Relaxed point defects in Zn2Sb2O7 (C2/c)

Each is one defect in a periodic cell, named by the atoms that it adds and removes. Nearby atoms may have rearranged, and its site needn't be the most stable one. Unless it was free, the lattice is the bulk crystal's, which may come from another functional.

One O vacancy (O41Sb12Zn12, charge +2), loosely relaxed in r2SCAN:
65
Lattice="0 9.5406 0 -3.3075 0 10.0349 10.2983 4.7703 -1.5288" pbc="T T T"
O 8.68 7.873 -1.219
O 8.709 11.214 -1.175
Sb 8.023 9.536 -0.711
O 9.313 4.717 -0.304
O 6.632 5.06 -0.209
O 3.881 4.742 -0.096
Sb 5.135 9.483 -0.008
O 4.669 11.139 0.756
O 4.751 7.877 0.895
O 7 9.535 0.912
Zn 2.865 2.479 1.023
Sb 7.965 4.796 1.11
Zn 2.961 7.021 1.109
O 1.132 1.626 1.448
O 1.26 7.969 1.539
O 7.386 12.737 1.949
O 7.509 6.392 2.033
Sb 0.679 9.57 2.372
Zn 5.682 11.793 2.369
Zn 5.777 7.24 2.466
O 3.891 3.097 2.602
O 1.646 4.767 2.572
O 3.976 6.36 2.716
Sb 3.51 4.711 3.495
Zn 8.508 12.246 3.545
O 4.765 9.506 3.577
Zn 8.581 6.805 3.655
O 2.014 9.842 3.69
O -0.668 9.49 3.787
O 6.859 11.167 3.846
O 6.903 7.861 4.013
Sb 0.619 4.759 4.194
O 5.07 4.522 4.575
O -0.043 3.099 4.702
O 7.752 4.877 4.71
O -0.055 6.441 4.657
Sb 6.418 9.546 4.742
Sb 3.395 9.586 4.948
O 2.341 4.735 5.1
O 2.847 7.934 5.709
O 3.001 11.253 5.782
Sb 6.297 4.78 5.997
O 7.817 9.768 5.994
O 5.045 9.508 6.153
Zn 1.283 2.506 6.324
Zn 1.143 7.123 6.294
O -0.587 7.904 6.634
O -0.396 1.614 6.7
O 5.742 6.392 6.818
O 5.921 12.682 6.884
Zn 4.061 7.285 7.192
Zn 4.193 11.899 7.222
O 0.291 4.745 7.363
Sb -0.954 9.545 7.522
O 2.345 6.477 7.727
O 2.487 3.16 7.809
O 2.995 9.52 8.419
Sb 1.943 4.815 8.566
Sb -1.079 4.783 8.774
O -2.409 9.642 8.808
O 0.275 9.273 8.939
O -1.569 3.104 9.515
O -1.518 6.411 9.66
Zn -3.247 2.049 9.864
Zn -3.17 7.484 9.975

One O vacancy (O41Sb12Zn12, charge +3, atomic moments summing to 0.9 μB), loosely relaxed in r2SCAN:
65
Lattice="0 9.5406 0 -3.3075 0 10.0349 10.2983 4.7703 -1.5288" pbc="T T T"
O 8.681 7.871 -1.222
O 8.705 11.216 -1.185
Sb 8.028 9.537 -0.712
O 9.317 4.73 -0.303
O 6.612 5.06 -0.183
O 3.873 4.747 -0.089
Sb 5.142 9.486 -0.012
O 4.675 11.136 0.774
O 4.751 7.877 0.894
O 7 9.533 0.912
Zn 2.874 2.481 1.027
Sb 7.957 4.793 1.113
Zn 2.962 7.01 1.098
O 1.132 1.62 1.43
O 1.252 7.961 1.518
O 7.515 6.397 2.045
O 7.395 12.734 1.974
Sb 0.687 9.562 2.368
Zn 5.681 11.786 2.38
Zn 5.772 7.252 2.459
O 3.89 3.1 2.599
O 1.645 4.768 2.572
O 3.972 6.361 2.699
Sb 3.504 4.716 3.496
O 4.771 9.519 3.569
Zn 8.518 12.253 3.569
O 2.026 9.845 3.67
O -0.673 9.493 3.788
O 6.861 11.171 3.858
O 6.897 7.855 4.004
Sb 0.616 4.759 4.196
O 5.086 4.539 4.544
O -0.041 3.094 4.705
O 7.765 4.872 4.707
O -0.055 6.441 4.668
Sb 6.41 9.542 4.745
Sb 3.395 9.588 4.951
O 2.34 4.734 5.101
Zn -1.707 2.027 5.201
O 2.846 7.933 5.701
O 2.997 11.259 5.775
Sb 6.296 4.782 5.982
O 7.813 9.744 5.998
O 5.043 9.507 6.151
Zn 1.279 2.512 6.326
Zn 1.146 7.117 6.295
O -0.401 1.619 6.712
O -0.584 7.899 6.653
O 5.748 6.398 6.806
O 5.917 12.681 6.867
Zn 4.064 7.289 7.187
Zn 4.191 11.892 7.223
O 0.293 4.74 7.365
Sb -0.954 9.545 7.536
O 2.35 6.479 7.732
O 2.486 3.154 7.82
Zn 7.044 6.812 8.318
O 2.998 9.521 8.418
Sb 1.942 4.816 8.563
Sb -1.073 4.777 8.771
O -2.422 9.638 8.811
O 0.259 9.29 8.968
O -1.56 3.095 9.522
O -1.519 6.413 9.647
Zn -3.18 7.49 9.952

One O vacancy (O41Sb12Zn12, charge +1, atomic moments summing to 0.7 μB), loosely relaxed in r2SCAN:
65
Lattice="0 9.5406 0 -3.3075 0 10.0349 10.2983 4.7703 -1.5288" pbc="T T T"
O 8.715 7.886 -1.11
O 8.709 11.176 -1.101
O 9.317 4.725 -0.299
Sb 8.204 9.523 -0.299
O 6.618 5.027 -0.197
O 3.888 4.764 -0.095
Sb 5.168 9.505 -0.031
O 4.707 7.889 0.835
O 4.664 11.15 0.76
Zn 2.886 2.527 1.062
Sb 7.961 4.789 1.111
Zn 2.948 6.978 1.112
O 6.886 9.546 1.141
O 1.155 1.625 1.467
O 1.241 7.94 1.555
O 7.407 12.71 1.93
O 7.489 6.392 2.014
O 1.76 4.782 2.345
Zn 5.762 7.299 2.42
Sb 0.685 9.561 2.369
Zn 5.699 11.756 2.371
O 3.937 3.118 2.651
O 3.987 6.377 2.72
Sb 3.479 4.736 3.516
Zn 8.544 12.207 3.518
Zn 8.578 6.844 3.612
O 4.758 9.531 3.574
O 2.03 9.804 3.675
Sb 0.439 4.752 3.783
O -0.67 9.502 3.779
O 6.854 11.201 3.893
O 6.887 7.878 3.979
O -0.073 3.114 4.594
O -0.062 6.405 4.584
O 7.689 4.836 4.722
Sb 6.411 9.552 4.739
O 4.915 4.639 4.761
O 2.099 4.706 4.908
Sb 3.391 9.574 4.962
O 2.86 7.937 5.753
O 2.964 11.209 5.832
O 7.818 9.694 5.993
Sb 6.277 4.777 6.076
O 5.052 9.515 6.148
Zn 1.26 2.661 6.183
Zn 1.164 6.945 6.173
O -0.418 1.63 6.61
O -0.534 7.904 6.569
O 5.76 6.405 6.91
O 5.867 12.675 6.948
Zn 4.079 7.437 7.335
Zn 4.17 11.711 7.344
O 0.286 4.75 7.368
Sb -0.939 9.545 7.447
O 2.377 6.436 7.679
O 2.472 3.16 7.767
Sb 1.949 4.803 8.551
O 3.238 9.483 8.609
Sb -1.075 4.786 8.777
O 0.424 9.405 8.759
O -2.351 9.6 8.8
O -1.548 3.112 9.541
O -1.517 6.435 9.622
Zn -3.239 2.084 9.904
Zn -3.208 7.444 10.003

One Zn vacancy (O42Sb12Zn11, charge -2), loosely relaxed in r2SCAN:
65
Lattice="0 9.5406 0 -3.3075 0 10.0349 10.2983 4.7703 -1.5288" pbc="T T T"
O 8.646 11.141 -1.183
O 8.475 7.817 -0.941
O 6.747 4.6 -0.326
Sb 8.124 9.536 -0.302
O 9.456 4.75 -0.248
Sb 5.09 9.506 -0.112
O 3.893 4.873 -0.036
Zn 0.015 7.525 0.012
O 4.615 11.157 0.667
O 4.59 7.893 0.767
Zn 2.851 2.539 1.033
Sb 8.034 4.809 1.066
O 6.725 9.515 1.079
O 9.398 9.813 1.105
Zn 2.886 6.875 1.18
O 1.293 8.039 1.465
O 7.403 6.392 1.893
O 7.558 12.709 1.915
O 1.602 1.676 2.226
Zn 5.793 11.762 2.201
Zn 5.75 7.425 2.324
O 4.1 3.222 2.436
O 1.904 4.883 2.382
Sb 0.787 9.577 2.491
O 4.084 6.409 2.789
Sb 3.62 4.706 3.495
Zn 8.632 6.883 3.458
O 4.699 9.452 3.574
Sb 0.575 4.799 3.804
O 6.951 7.951 3.833
O -0.67 9.719 3.824
O 6.893 11.14 3.756
O 1.891 8.942 3.948
O 0.006 3.193 4.631
O 5.059 4.25 4.645
O 7.628 4.939 4.7
O 0.141 6.399 4.731
Sb 6.413 9.556 4.693
O 2.277 4.661 4.911
Zn -1.645 7.288 4.987
Sb 3.382 9.484 5.016
O 2.887 11.182 5.696
Sb 6.218 4.84 6.078
O 2.956 7.999 6.1
O 5.096 9.697 6.107
Zn 1.212 2.653 6.153
Zn 1.22 7.082 6.265
O 5.48 6.5 6.439
O -0.581 7.94 6.547
O -0.459 1.646 6.563
O 5.747 12.797 7.044
Zn 4.112 11.678 7.321
O 0.243 4.698 7.44
O -2.418 4.912 7.418
Sb -1.039 9.584 7.393
Zn 4.13 7.302 7.549
O 2.387 3.118 7.695
O 2.329 6.41 7.836
O 3.134 9.666 8.549
Sb 1.899 4.731 8.585
O 0.377 9.394 8.648
Sb -1.135 4.727 8.829
O -2.403 9.521 8.765
O -1.51 3.045 9.548
O -1.646 6.35 9.682

One Zn vacancy (O42Sb12Zn11, charge -1, atomic moments summing to 0.9 μB), loosely relaxed in r2SCAN:
65
Lattice="0 9.5406 0 -3.3075 0 10.0349 10.2983 4.7703 -1.5288" pbc="T T T"
O 8.644 11.128 -1.21
O 8.453 7.789 -0.952
O 6.745 4.616 -0.327
O 9.457 4.761 -0.267
Sb 8.127 9.534 -0.318
Sb 5.089 9.515 -0.113
O 3.886 4.812 -0.014
Zn 0.016 7.527 0.008
O 4.644 11.189 0.66
O 4.596 7.909 0.778
Zn 2.901 2.582 1.043
Sb 8.037 4.823 1.059
O 6.732 9.553 1.065
O 9.423 9.782 1.063
Zn 2.895 6.881 1.174
O 1.279 8.018 1.469
O 7.409 6.407 1.887
O 7.562 12.727 1.92
O 1.657 1.658 2.197
Zn 5.826 11.763 2.207
Zn 5.746 7.421 2.335
O 1.91 4.841 2.376
O 4.112 3.192 2.499
Sb 0.783 9.575 2.468
O 4.076 6.405 2.774
Sb 3.605 4.717 3.502
Zn 8.634 6.891 3.457
Zn 8.654 12.066 3.455
O 4.703 9.452 3.572
Sb 0.571 4.793 3.801
O 6.946 7.944 3.843
O -0.661 9.73 3.806
O 6.902 11.139 3.777
O 1.892 8.97 3.929
O 0.014 3.183 4.62
O 5.059 4.309 4.656
O 7.625 4.965 4.717
O 0.126 6.394 4.721
Sb 6.409 9.55 4.698
O 2.27 4.679 4.917
Sb 3.381 9.484 5.008
O 2.894 11.183 5.694
Zn 1.214 2.649 6.148
Sb 6.236 4.836 6.099
O 2.938 7.976 6.063
O 5.083 9.665 6.112
Zn 1.192 7.074 6.267
O 5.43 6.492 6.451
O -0.589 7.95 6.547
O -0.46 1.658 6.567
O 5.747 12.795 7.043
Zn 4.107 11.671 7.306
Sb -1.033 9.596 7.396
O 0.237 4.711 7.45
O -2.453 4.87 7.465
Zn 4.082 7.331 7.544
O 2.385 3.118 7.694
O 2.307 6.421 7.848
O 3.134 9.62 8.533
Sb 1.898 4.726 8.588
O 0.366 9.408 8.667
Sb -1.135 4.721 8.834
O -2.4 9.531 8.781
O -1.495 3.022 9.567
O -1.625 6.35 9.683

One interstitial O atom (O43Sb12Zn12, charge -2), loosely relaxed in r2SCAN:
67
Lattice="0 9.5406 0 -3.3075 0 10.0349 10.2983 4.7703 -1.5288" pbc="T T T"
Zn 10.257 6.971 -1.521
O 8.494 7.917 -1.208
O 6.685 4.862 -0.383
O 9.301 4.838 -0.277
Sb 8.016 9.544 -0.349
O 3.957 4.704 -0.149
Sb 5.006 9.541 0.08
O 9.544 9.583 0.747
O 4.568 7.867 0.872
O 4.553 11.207 0.885
Sb 7.913 4.854 1.078
O 6.736 9.589 1.122
Zn 2.812 2.62 1.284
Zn 2.81 6.967 1.288
O 1.067 7.913 1.502
O 1.12 1.633 1.551
O 7.426 6.482 1.924
O 7.363 12.788 1.919
Sb 0.666 9.539 2.394
Zn 5.637 7.319 2.531
Zn 5.672 11.794 2.454
O 1.679 4.768 2.634
O 3.928 3.199 2.839
O 3.906 6.352 2.832
O 5.018 9.459 3.31
O 2.289 9.415 3.402
Zn 8.635 7.125 3.489
O 8.62 9.195 3.478
Zn 8.606 12.244 3.491
Sb 3.283 4.777 3.729
O -0.688 9.521 3.796
Sb 0.127 4.723 3.985
O 6.877 11.346 3.975
O 6.71 7.572 4.209
O 0.28 2.829 4.346
O 0.027 6.596 4.46
Sb 6.816 9.487 4.494
O 7.642 4.701 4.694
Sb 3.659 9.503 4.749
O 4.669 4.755 5.057
O 1.928 4.851 5.169
O 3.013 11.089 5.624
O 3.034 7.945 5.679
O 5.265 9.614 5.84
Zn 1.304 2.516 6.02
Zn 1.279 6.969 5.983
Sb 6.277 4.792 6.087
O 7.713 9.643 6.19
O -0.472 1.671 6.579
O -0.416 7.977 6.57
O 5.897 12.672 6.926
O 5.781 6.378 6.994
Zn 4.189 11.677 7.125
Zn 4.074 7.34 7.272
O 0.212 4.724 7.364
Sb -0.962 9.583 7.418
O 2.448 3.116 7.584
O 2.328 6.446 7.638
Sb 1.937 4.753 8.416
Zn 6.98 12.017 8.473
O 2.98 9.519 8.639
Sb -1.072 4.751 8.834
O -2.364 9.653 8.758
O 5.199 11.129 8.757
O 0.237 9.572 8.901
O -1.595 3.158 9.723
O -1.528 6.369 9.728

One interstitial O atom (O43Sb12Zn12, charge -1, atomic moments summing to 0.9 μB), loosely relaxed in r2SCAN:
67
Lattice="0 9.5406 0 -3.3075 0 10.0349 10.2983 4.7703 -1.5288" pbc="T T T"
Zn 10.26 6.96 -1.524
O 8.495 7.888 -1.195
Sb 8.02 9.525 -0.361
O 9.304 4.847 -0.289
O 6.667 4.921 -0.349
O 3.947 4.689 -0.129
Sb 5.014 9.535 0.052
O 4.558 7.873 0.86
O 4.576 11.195 0.875
Sb 7.928 4.877 1.076
O 6.74 9.571 1.111
Zn 2.835 2.596 1.243
Zn 2.811 6.963 1.289
O 1.055 7.882 1.519
O 1.129 1.64 1.563
O 7.449 6.503 1.944
O 7.375 12.818 1.93
O -0.744 4.799 2.266
Sb 0.676 9.531 2.374
Zn 5.696 11.801 2.41
Zn 5.643 7.329 2.491
O 1.715 4.764 2.601
O 3.944 3.177 2.82
O 3.93 6.348 2.833
O 2.3 9.401 3.382
O 5.02 9.415 3.354
Zn 8.636 7.183 3.494
O 8.616 9.252 3.481
Zn 8.604 12.331 3.493
Sb 3.324 4.756 3.711
O -0.673 9.523 3.785
Sb 0.192 4.747 3.929
O 6.889 11.339 3.947
O 6.802 7.608 4.173
O 0.185 2.852 4.368
O 0.007 6.571 4.501
Sb 6.749 9.524 4.549
O 7.63 4.708 4.706
Sb 3.616 9.493 4.768
O 4.66 4.731 5.077
O 1.927 4.785 5.13
O 2.989 11.095 5.628
O 3.014 7.929 5.688
O 5.226 9.596 5.877
Zn 1.259 6.968 6.019
Zn 1.294 2.532 6.052
Sb 6.269 4.775 6.109
O 7.703 9.649 6.198
O -0.495 1.692 6.566
O -0.419 8.007 6.558
O 5.894 12.647 6.927
O 5.793 6.399 6.958
Zn 4.171 11.68 7.144
Zn 4.067 7.327 7.286
O 0.21 4.715 7.373
Sb -0.975 9.602 7.423
O 2.443 3.114 7.611
O 2.322 6.424 7.628
Sb 1.93 4.75 8.444
Zn 6.979 11.99 8.476
O 2.991 9.494 8.618
Sb -1.075 4.742 8.843
O -2.367 9.642 8.774
O 5.195 11.12 8.764
O 0.246 9.62 8.879
O -1.595 3.134 9.7
O -1.527 6.363 9.728

One interstitial Zn atom (O42Sb12Zn13, charge +2), loosely relaxed in r2SCAN:
67
Lattice="0 9.5406 0 -3.3075 0 10.0349 10.2983 4.7703 -1.5288" pbc="T T T"
Zn 10.214 7.109 -1.445
O 8.468 7.971 -1.079
O 8.742 11.244 -1.057
O 9.36 4.662 -0.331
O 6.6 4.181 -0.201
Sb 8.123 9.64 -0.243
Sb 5.056 9.633 -0.117
O 3.839 4.723 -0.041
Zn 0.092 7.53 0.016
O 4.725 7.959 0.714
O 4.434 11.237 0.692
Sb 7.977 4.65 1.051
Zn 2.987 7.077 1.062
O 9.391 9.328 1.11
O 6.69 9.809 1.095
Zn 2.784 2.747 1.182
O 1.106 1.727 1.556
O 1.318 8.019 1.614
O 7.425 6.304 1.786
Zn 5.814 11.702 2.038
O 7.533 12.615 2.041
Zn 5.828 7.386 2.263
O 1.894 4.696 2.361
Sb 0.715 9.625 2.418
O 4.084 6.456 2.657
O 4.103 3.123 2.851
Sb 3.553 4.859 3.481
O 4.741 9.243 3.559
Zn 8.555 12.03 3.577
O 7.121 7.908 3.72
Sb 0.559 4.725 3.819
O -0.698 9.613 3.763
O 1.973 9.858 3.844
O 6.517 11.216 3.999
O 0.216 3.021 4.572
O -0.032 6.292 4.702
Sb 6.444 9.38 4.683
Zn -1.516 2.007 4.844
O 4.942 4.632 4.834
O 7.625 4.872 4.753
O 2.251 4.867 4.919
Zn 4.952 12.117 4.855
Sb 3.423 9.395 4.982
O 3.366 11.224 5.685
O 2.739 7.926 5.943
Zn 1.32 2.483 6.079
O 5.123 9.218 6.104
Sb 6.327 4.871 6.194
Zn 1.092 6.792 6.346
O -0.381 1.503 6.482
O -0.653 7.781 6.629
O 5.765 12.678 6.822
O 5.799 6.473 7.01
O 0.272 4.864 7.426
O -2.407 5.032 7.364
Zn 4.054 7.42 7.4
Sb -0.982 9.49 7.381
O 2.318 3.078 7.628
Zn 4.04 11.72 7.655
O 2.464 6.315 7.861
Sb 1.901 4.67 8.604
O 0.485 9.303 8.561
O 3.181 9.813 8.58
Sb -1.131 4.866 8.779
O -2.313 9.478 8.841
O -1.707 3.26 9.607
O -1.546 6.506 9.634

One interstitial Sb atom (O42Sb13Zn12, charge +3), loosely relaxed in r2SCAN:
67
Lattice="0 9.5406 0 -3.3075 0 10.0349 10.2983 4.7703 -1.5288" pbc="T T T"
Zn 10.231 6.894 -1.474
O 8.57 7.933 -1.175
O 8.657 11.215 -0.978
O 9.376 4.825 -0.378
O 6.614 5.468 -0.202
Sb 8.164 9.554 -0.242
Sb 5.027 9.545 -0.136
O 3.833 4.872 0.008
Zn 0.084 7.346 0.062
O 4.531 11.207 0.601
O 4.65 7.93 0.827
Sb 7.982 4.864 0.995
Zn 2.81 2.551 1.109
Zn 2.988 6.892 1.09
O 6.686 9.561 1.074
O 9.298 9.187 1.213
O 1.171 1.595 1.565
O 1.288 7.887 1.591
O 7.378 12.732 1.639
Zn 6.23 7.691 1.93
O 7.676 6.446 2.031
Zn 5.778 11.722 2.122
O 1.817 4.565 2.377
Sb 0.726 9.495 2.407
O 4.041 2.954 2.735
O 3.988 6.339 2.894
Zn 8.713 12.252 3.183
Sb 3.472 4.569 3.473
O 4.733 9.704 3.571
O -0.719 9.331 3.713
O 6.967 11.342 3.699
Sb 0.514 4.673 3.855
O 6.862 8.044 3.857
O 1.89 9.649 3.911
O 0.116 6.417 4.463
O 7.62 4.792 4.746
Sb 6.484 9.804 4.659
O 0.111 3.108 4.821
O 4.924 4.923 4.842
Sb 4.931 7.002 4.8
O 2.241 4.757 4.941
Sb 3.414 9.804 5.007
Zn -1.599 2.204 5.152
O 3.067 8.008 5.767
O 2.919 11.332 5.976
Zn 1.176 6.976 6.052
O 5.159 9.714 6.093
Sb 6.385 4.598 6.214
O -0.533 7.896 6.371
Zn 1.171 2.706 6.478
O -0.525 1.644 6.742
O 5.851 6.352 6.805
O 5.847 12.503 6.928
O -2.305 4.855 7.299
Sb -0.948 9.449 7.354
O 0.308 4.574 7.485
Zn 4.114 11.736 7.536
O 2.23 6.447 7.615
Zn 3.716 7.648 7.719
O 2.5 3.188 8.03
O 0.544 9.141 8.489
O 3.195 9.529 8.579
Sb 1.914 4.872 8.662
Sb -1.133 4.741 8.798
O -2.253 9.363 8.834
O -1.679 3.13 9.621
O -1.586 6.385 9.624

One interstitial Sb atom (O42Sb13Zn12, charge +4, atomic moments summing to 0.8 μB), loosely relaxed in r2SCAN:
67
Lattice="0 9.5406 0 -3.3075 0 10.0349 10.2983 4.7703 -1.5288" pbc="T T T"
Zn 10.257 12.103 -1.43
O 8.61 7.904 -1.241
O 8.559 11.198 -0.947
O 9.43 5.005 -0.331
Sb 8.155 9.489 -0.26
O 6.585 5.53 -0.159
Sb 5.047 9.484 -0.114
O 3.755 5.013 -0.028
Zn 0.024 2.227 0.332
O 4.649 11.193 0.574
Zn 2.884 6.98 0.842
O 4.596 7.904 0.874
Zn 2.943 2.536 1.045
Sb 7.992 4.919 0.992
O 6.727 9.431 1.09
O 1.219 7.89 1.532
O 7.455 12.765 1.632
O 1.332 1.638 1.746
Zn 6.142 7.586 1.967
O 7.659 6.449 2.104
Zn 5.834 11.73 2.143
O 1.869 4.751 2.304
Sb 0.79 9.5 2.444
O -0.819 4.245 2.524
O 4.128 3.104 2.58
O 4.083 6.461 3.014
Zn 8.731 12.316 3.194
Sb 3.49 4.642 3.418
O 4.738 9.974 3.555
O 7.072 11.309 3.673
Sb 0.548 4.657 3.776
O -0.686 9.474 3.757
O 1.963 9.299 3.94
O 6.41 7.97 3.975
O 0 6.308 4.512
Sb 6.455 9.863 4.682
O 0.192 3.089 4.773
O 7.643 4.755 4.774
O 4.952 4.889 4.805
Sb 4.92 6.944 4.813
O 2.25 4.756 4.886
Zn -1.251 1.819 4.954
Sb 3.436 9.882 4.984
O 3.46 7.991 5.689
O 2.83 11.332 5.996
O 5.156 9.977 6.109
Sb 6.383 4.662 6.228
Zn 0.833 6.583 6.271
O -0.609 7.852 6.446
Zn 1.162 2.768 6.488
O 5.757 6.474 6.613
O -0.403 1.532 6.696
O 5.75 12.671 7.082
O -2.373 4.495 7.255
O 0.278 4.721 7.445
Sb -0.967 9.426 7.432
Zn 4.057 11.743 7.533
O 2.244 6.448 7.577
Zn 3.769 7.584 7.681
O 2.43 3.229 8.05
O 3.168 9.432 8.568
Sb 1.896 4.926 8.693
O 0.393 9.014 8.689
Sb -1.203 4.735 8.751
O -2.304 9.551 8.887
O -1.745 6.417 9.439
O -1.621 3.12 9.657

O in place of one Zn atom (O43Sb12Zn11, charge +2), loosely relaxed in r2SCAN:
66
Lattice="0 9.5406 0 -3.3075 0 10.0349 10.2983 4.7703 -1.5288" pbc="T T T"
O 8.824 7.561 -0.704
O 9.253 4.56 -0.252
O 6.609 5.001 -0.257
Sb 8.23 9.502 -0.315
O 1.71 6.322 -0.238
O 3.919 4.707 -0.052
Sb 5.172 9.323 -0.128
Zn 0.017 7.374 0.066
O -0.162 2.329 0.6
O 4.722 11.014 0.663
O 4.622 7.797 0.83
Zn 3.355 2.877 0.896
O 6.841 9.542 1.036
Sb 7.872 4.69 1.128
Zn 2.879 6.815 1.326
O 1.26 7.991 1.591
O 0.496 2.025 1.796
O 7.382 12.588 1.933
O 7.496 6.34 1.986
O -0.606 5.088 2.335
O 2.019 4.799 2.428
Zn 5.782 7.269 2.385
Sb 0.571 9.554 2.4
Zn 5.774 11.399 2.382
O 4.173 3.1 2.6
O 4.112 6.344 2.868
O 2.087 10.216 3.349
Zn 8.623 12.093 3.433
O 4.807 9.642 3.498
Sb 3.663 4.645 3.612
Zn 8.606 6.835 3.585
Sb 0.602 4.772 3.789
O -0.717 9.41 3.842
O 6.928 7.885 3.899
O 7.005 11.037 3.947
O -0.048 3.18 4.587
O 0.068 6.383 4.639
O 5.058 4.327 4.847
O 7.67 5.097 4.786
Sb 6.401 9.448 4.807
Sb 3.322 9.691 4.77
O 2.239 4.579 4.968
O 2.602 8.103 5.521
O 3.008 11.304 5.718
O 4.888 9.383 6.042
Zn 1.283 2.703 6.081
Sb 6.305 4.959 6.205
Zn 1.031 7.06 6.223
O 7.539 9.407 6.334
O -0.36 1.666 6.56
O -0.694 7.94 6.572
O 5.521 6.594 6.654
Zn 3.906 7.541 7.039
O 5.878 12.873 7.126
Zn 4.179 11.897 7.214
O 0.154 4.862 7.442
Sb -0.95 9.62 7.437
O 2.302 6.473 7.595
O 2.406 3.205 7.7
O 0.686 9.361 8.421
Sb 1.905 4.848 8.494
O 3.365 8.932 8.604
O 5.251 11.043 8.688
Sb -1.158 4.729 8.865
O -2.273 9.649 8.854
O -1.304 2.977 9.632

O in place of one Zn atom (O43Sb12Zn11, charge -2), loosely relaxed in r2SCAN:
66
Lattice="0 9.5406 0 -3.3075 0 10.0349 10.2983 4.7703 -1.5288" pbc="T T T"
O 8.319 7.832 -0.949
O 6.714 4.638 -0.309
Sb 8.044 9.571 -0.339
O 9.404 5.036 -0.236
Sb 5.003 9.406 -0.13
O 3.908 4.79 -0.028
O 4.461 11.035 0.664
Zn 2.992 2.772 0.942
O 4.559 7.831 0.85
Sb 7.995 4.812 1.088
O 6.643 9.582 1.067
O 9.314 9.907 1.068
Zn 2.783 6.912 1.377
O 1.192 8.154 1.396
O 7.61 12.61 1.771
O 7.38 6.346 1.993
Zn 5.845 11.599 2.113
O 0.383 2.894 2.237
O 1.515 1.921 2.349
O 2.015 5.087 2.313
O 4.217 3.252 2.395
Zn 5.746 7.427 2.396
Sb 0.692 9.638 2.47
O 4.108 6.484 2.973
Sb 3.647 4.706 3.472
Sb 0.545 4.507 3.581
Zn 8.583 6.827 3.612
O 4.765 9.543 3.551
O 2.064 9.113 3.685
O 7.003 11.095 3.682
O 6.934 7.934 3.918
O -0.666 9.601 3.851
O 0.319 6.201 4.548
O 2.227 4.21 4.697
O 5.021 4.284 4.71
O 7.653 4.982 4.661
Zn -1.473 7.025 4.698
Sb 6.454 9.585 4.7
O -0.231 3.323 4.886
Sb 3.426 9.498 4.979
O 2.886 11.158 5.698
O 2.922 7.97 5.962
O 7.808 9.82 6.001
Zn 1.21 2.673 6.097
Sb 6.256 4.887 6.064
Zn 1.22 6.906 6.146
O 5.099 9.672 6.091
O -0.575 7.803 6.353
O 5.61 6.574 6.471
O -0.341 1.491 6.601
O 5.697 12.893 7.075
Sb -0.987 9.401 7.298
Zn 4.09 11.729 7.278
O 0.216 4.809 7.46
Zn 4.132 7.323 7.452
O 2.351 3.125 7.681
O 2.397 6.334 7.688
Zn 7.019 12.256 8.398
O 3.039 9.691 8.547
Sb 1.895 4.739 8.565
O 0.357 9.013 8.607
O -2.351 9.396 8.686
O 5.315 11.124 8.753
Sb -1.14 4.792 8.852
O -1.536 3.102 9.562
O -1.603 6.407 9.731

O in place of one Zn atom (O43Sb12Zn11, charge +1, atomic moments summing to 0.9 μB), loosely relaxed in r2SCAN:
66
Lattice="0 9.5406 0 -3.3075 0 10.0349 10.2983 4.7703 -1.5288" pbc="T T T"
O 8.83 7.555 -0.697
O 9.26 4.562 -0.26
O 6.619 4.984 -0.264
Sb 8.234 9.493 -0.316
O 1.71 6.319 -0.238
O 3.921 4.701 -0.06
Sb 5.175 9.323 -0.123
Zn 0.019 7.374 0.064
O -0.149 2.33 0.598
O 4.727 11.002 0.666
O 4.631 7.788 0.829
Zn 3.348 2.844 0.891
O 6.856 9.52 1.038
Sb 7.883 4.693 1.128
Zn 2.888 6.808 1.326
O 1.268 7.992 1.589
O 0.518 2.029 1.797
O 7.382 12.599 1.936
O 7.497 6.332 1.992
O -0.592 5.107 2.315
O 2.02 4.818 2.43
Zn 5.793 7.258 2.383
Sb 0.575 9.56 2.39
Zn 5.766 11.43 2.391
O 4.148 3.093 2.605
O 4.123 6.337 2.869
O 2.099 10.207 3.335
Zn 8.611 12.095 3.449
O 4.8 9.63 3.504
Sb 3.663 4.64 3.615
Sb 0.603 4.79 3.784
O -0.701 9.412 3.832
O 6.928 7.89 3.899
O 6.998 11.038 3.955
O -0.047 3.203 4.575
O 0.056 6.39 4.64
O 7.655 5.094 4.799
Sb 6.398 9.451 4.806
Sb 3.318 9.695 4.771
O 5.043 4.312 4.862
O 2.238 4.612 4.967
Zn -1.679 2.095 5.11
O 2.591 8.113 5.52
O 3.008 11.315 5.705
O 4.887 9.388 6.046
Zn 1.273 2.704 6.076
Sb 6.298 4.955 6.205
Zn 1.021 7.067 6.227
O 7.545 9.408 6.329
O -0.35 1.652 6.555
O -0.699 7.942 6.581
O 5.521 6.588 6.66
Zn 3.904 7.531 7.03
O 5.88 12.867 7.127
Zn 4.177 11.905 7.211
O 0.151 4.857 7.44
Sb -0.961 9.624 7.437
O 2.3 6.468 7.594
O 2.406 3.206 7.697
O 0.669 9.343 8.44
Sb 1.905 4.845 8.499
O 3.363 8.935 8.6
O 5.25 11.036 8.682
Sb -1.153 4.724 8.871
O -2.275 9.648 8.861
O -1.336 2.981 9.638
